Relaxed surfaces of Ba6HfO8 (Fm-3m)

Miller indices refer to the conventional cell with roughly a = 10.7 Å. A slab's termination, or an adsorbate's site, needn't be the most stable one. Unless it was free, the lattice is the bulk crystal's, which may come from another functional.

A (100) slab (12 Ba, 2 Hf and 16 O atoms), relaxed in r2SCAN with the first 15 atoms held:
30
Lattice="7.6096 0 0 0 7.6096 0 0 0 24.4174" pbc="T T F"
Ba 3.805 0 11.137
O 2.289 2.289 11.137
O 5.321 2.289 11.137
Ba 0 3.805 11.137
Hf 3.805 3.805 11.137
O 2.289 5.321 11.137
O 5.321 5.321 11.137
O 3.805 3.805 13.281
O 3.805 0 13.827
Ba 1.902 1.902 13.827
Ba 5.707 1.902 13.827
O 0 3.805 13.827
Ba 1.902 5.707 13.827
Ba 5.707 5.707 13.827
O 0 0 14.373
O 0 0 8.495
O 3.805 0 8.547
Ba 1.877 1.877 8.541
Ba 5.733 1.877 8.541
O 0 3.805 8.547
Ba 1.877 5.733 8.541
Ba 5.733 5.733 8.541
O 3.805 3.805 9.003
Hf 0 0 16.299
O 1.48 1.48 16.45
O 6.129 1.48 16.45
O 1.48 6.129 16.45
O 6.129 6.129 16.45
Ba 3.805 0 16.704
Ba 0 3.805 16.704

A (111) slab (24 Ba, 4 Hf and 32 O atoms), relaxed in r2SCAN:
60
Lattice="7.6096 0 0 0 13.1803 0 0 0 28.2265" pbc="T T F"
Ba 2.075 7.834 8.143
Ba 1.39 0.909 8.23
Ba 3.871 4.463 8.158
O 3.321 2.342 9.146
O 0.322 8.625 9.445
O 2.307 5.751 9.557
O 5.224 5.461 9.82
O 3.702 8.346 9.783
O 1.632 12.474 9.921
O 0.06 1.814 9.957
O 6.149 12.326 10.043
Ba 5.782 9.856 10.472
Ba 7.474 6.507 10.834
Ba 3.975 0.028 10.925
Hf 3.779 6.579 11.048
Ba 1.86 10.004 11.046
Ba 5.735 3.133 11.054
Ba 1.918 3.226 11.197
Hf 0.016 13.17 11.186
O 5.314 7.423 12.115
O 2.263 7.386 12.209
O 3.736 4.863 12.278
O 0.149 11.458 12.338
O 6.155 0.893 12.4
O 1.555 0.966 12.409
O 3.932 11.01 12.411
O 7.486 4.346 12.543
Ba 3.864 8.836 13.932
Ba 5.611 5.403 14.118
Ba 1.806 5.58 14.108
Ba 5.86 11.917 14.066
Ba 2.056 12.247 14.161
Ba 0.06 2.147 14.295
O 3.681 6.638 15.683
O 5.359 10.018 15.817
O 2.35 10.091 15.827
O 0.127 13.154 15.816
O 7.541 6.121 15.948
O 3.954 12.705 15.889
O 6.068 3.597 16.017
O 1.509 3.56 16.111
Ba 5.723 7.757 17.03
Hf 3.82 10.994 17.04
Ba 5.665 0.979 17.181
Hf 7.584 4.404 17.178
Ba 1.93 7.85 17.172
Ba 0.17 10.956 17.301
Ba 3.669 4.477 17.393
Ba 1.977 1.127 17.755
O 2.344 11.838 18.184
O 3.865 9.169 18.269
O 5.437 11.69 18.305
O 7.507 2.637 18.443
O 1.419 5.523 18.406
O 6.112 5.232 18.67
O 4.127 2.358 18.782
O 7.126 8.641 19.08
Ba 5.195 10.074 19.996
Ba 5.879 3.149 20.083
Ba 0.067 6.52 20.069

A (410) slab (48 Ba, 8 Hf and 64 O atoms), relaxed in r2SCAN with the first 45 atoms held:
120
Lattice="10.7616 0 0 -5.3808 22.1857 0 0 0 26.2502" pbc="T T F"
Ba 2.69 4.568 11.295
Ba 8.071 4.568 11.295
O -3.237 15.66 11.295
O 3.237 15.66 11.295
Hf 5.381 15.66 11.295
O 0 4.435 11.825
O 5.381 17.741 11.815
Ba 0 7.178 11.948
O 2.69 7.178 11.948
Ba 5.381 7.178 11.948
O 8.071 7.178 11.948
Ba -2.69 18.271 11.948
Ba 2.69 18.271 11.948
O 0 9.92 12.07
O 0 18.8 12.08
Ba 2.69 9.788 12.6
Ba 8.071 9.788 12.6
O -2.144 20.881 12.6
Hf 0 20.881 12.6
O 2.144 20.881 12.6
O 5.381 0.775 13.12
O 5.381 9.655 13.13
Ba 2.69 1.305 13.253
Ba 8.071 1.305 13.253
O -2.69 12.398 13.253
Ba 0 12.398 13.253
O 2.69 12.398 13.253
Ba 5.381 12.398 13.253
O 0 1.835 13.385
O 5.381 15.14 13.375
Hf 0 3.915 13.905
O 2.144 3.915 13.905
O 8.617 3.915 13.905
Ba -2.69 15.008 13.905
Ba 2.69 15.008 13.905
O 0 5.995 14.425
O 0 14.875 14.435
Ba 2.69 6.525 14.558
Ba 8.071 6.525 14.558
O -2.69 17.618 14.558
Ba 0 17.618 14.558
O 2.69 17.618 14.558
Ba 5.381 17.618 14.558
O 5.381 7.055 14.69
O 0 20.361 14.68
Ba 2.475 3.233 7.846
Ba 8.287 3.233 7.846
Ba 0 13.846 7.899
O 5.381 3.411 8.137
Ba 5.381 13.93 8.101
O 0 3.031 8.207
O -2.713 13.961 8.154
O 2.713 13.961 8.154
O 0 16.238 8.636
O 3.295 5.375 8.831
O 7.467 5.375 8.831
Ba -2.59 16.359 8.834
Ba 2.59 16.359 8.834
Hf 5.381 5.242 9.004
Ba 2.716 7.917 9.15
Ba 8.045 7.917 9.15
O 5.381 16.178 9.203
O 5.381 7.317 9.304
Ba 5.381 18.916 9.384
Ba 0 18.973 9.418
O 0 8.364 9.472
O -2.674 19.027 9.454
O 2.674 19.027 9.454
O -2.095 10.298 10.105
O 2.095 10.298 10.105
O 0 12.38 10.074
O 5.381 21.39 10.059
Ba -2.822 21.508 10.146
Ba 2.822 21.508 10.146
O 2.721 2.092 10.195
O 8.041 2.092 10.195
Hf 0 10.281 10.16
Ba 5.381 1.871 10.336
Ba -2.702 12.876 10.407
Ba 2.702 12.876 10.407
Ba 0 1.981 10.469
O 0 21.365 10.528
O 5.381 13.596 10.644
O 5.381 4.654 10.882
O 3.215 9.212 15.313
Hf 5.381 9.189 15.274
O 7.547 9.212 15.313
Ba -2.586 20.257 15.452
Ba 2.586 20.257 15.452
O 5.381 11.278 15.609
O 2.677 0.754 15.685
O 8.085 0.754 15.685
Ba 5.381 0.741 15.76
Ba 0 0.766 15.77
O 0 12.35 15.831
O 5.381 20.018 15.768
Ba -2.761 11.842 15.943
Ba 2.761 11.842 15.943
O 0 3.314 15.973
Hf 0 14.371 16.289
O 5.381 3.237 16.429
Ba 2.796 3.332 16.404
Ba 7.966 3.332 16.404
O -2.072 14.345 16.505
O 2.072 14.345 16.505
O 0 16.373 16.978
O 2.685 6.013 17.106
Ba 5.381 5.985 17.097
O 8.076 6.013 17.106
O 5.381 17.223 17.095
Ba 0 5.753 17.189
O 5.381 8.512 17.236
Ba -2.584 16.781 17.393
Ba 2.584 16.781 17.393
Hf 5.381 19.114 17.513
O 0 8.129 17.727
Ba 2.514 8.466 17.677
Ba 8.248 8.466 17.677
O -3.436 19.277 17.89
O 3.436 19.277 17.89

A (511) slab (30 Ba, 5 Hf and 40 O atoms), relaxed in r2SCAN with the first 29 atoms held:
75
Lattice="7.6096 0 0 -3.8048 19.7704 0 0 0 26.0503" pbc="T T F"
Ba 1.902 8.421 11.419
Ba 5.707 8.421 11.419
Ba 0 18.306 11.419
O 0 10.251 11.937
O 2.289 0.738 12.042
O 5.321 0.738 12.042
O 0 14.061 12.447
Ba 0 2.197 12.455
Hf 3.805 2.197 12.455
O 3.805 10.103 12.463
Ba -1.902 12.082 12.455
Ba 1.902 12.082 12.455
O 2.289 3.656 12.867
O 5.321 3.656 12.867
O 3.805 13.913 12.973
Ba 3.805 5.858 13.49
Ba -1.902 15.743 13.49
Ba 1.902 15.743 13.49
O 0 17.574 14.008
O 2.289 8.06 14.113
O 5.321 8.06 14.113
O 3.805 1.613 14.518
Ba 0 9.519 14.526
Hf 3.805 9.519 14.526
O 3.805 17.425 14.534
Ba -1.902 19.404 14.526
Ba 1.902 19.404 14.526
O 2.289 10.978 14.939
O 5.321 10.978 14.939
O 1.594 6.201 8.153
O 6.015 6.201 8.153
Ba 3.805 7.578 8.16
O 0 15.495 8.526
Ba -1.86 17.114 8.509
Ba 1.86 17.114 8.509
Hf 0 7.341 8.676
O -1.438 8.912 8.946
O 1.438 8.912 8.946
O 0 18.793 8.893
O 3.805 19.015 8.893
Ba 0 11.033 9.129
Ba 1.867 1.004 9.394
Ba 5.743 1.004 9.394
O 0 2.671 10.096
Ba 1.919 4.721 10.149
Ba 5.69 4.721 10.149
O -1.516 13.211 10.108
O 1.516 13.211 10.108
O 3.805 2.686 10.399
Ba 3.805 14.421 10.351
Hf 0 14.584 10.382
O 0 6.685 10.553
O 3.805 6.527 10.874
O -1.601 16.142 10.863
O 1.601 16.142 10.863
Ba 1.887 3.369 15.411
Ba 5.723 3.369 15.411
O 0 1.28 15.627
Ba 3.805 13.275 15.803
O 3.805 5.03 16.037
O 0 5.115 16.058
O -2.296 15.492 16.185
O 2.296 15.492 16.185
Hf 3.805 16.847 16.375
Ba 1.865 6.899 16.473
Ba 5.745 6.899 16.473
O 3.805 8.957 16.642
Ba 0 16.731 16.761
O 0 8.661 17.028
O -2.336 18.257 17.035
O 2.336 18.257 17.035
Ba -1.965 10.538 17.47
Ba 1.965 10.538 17.47
Ba 0 0.202 17.844
O 3.805 11.949 17.936
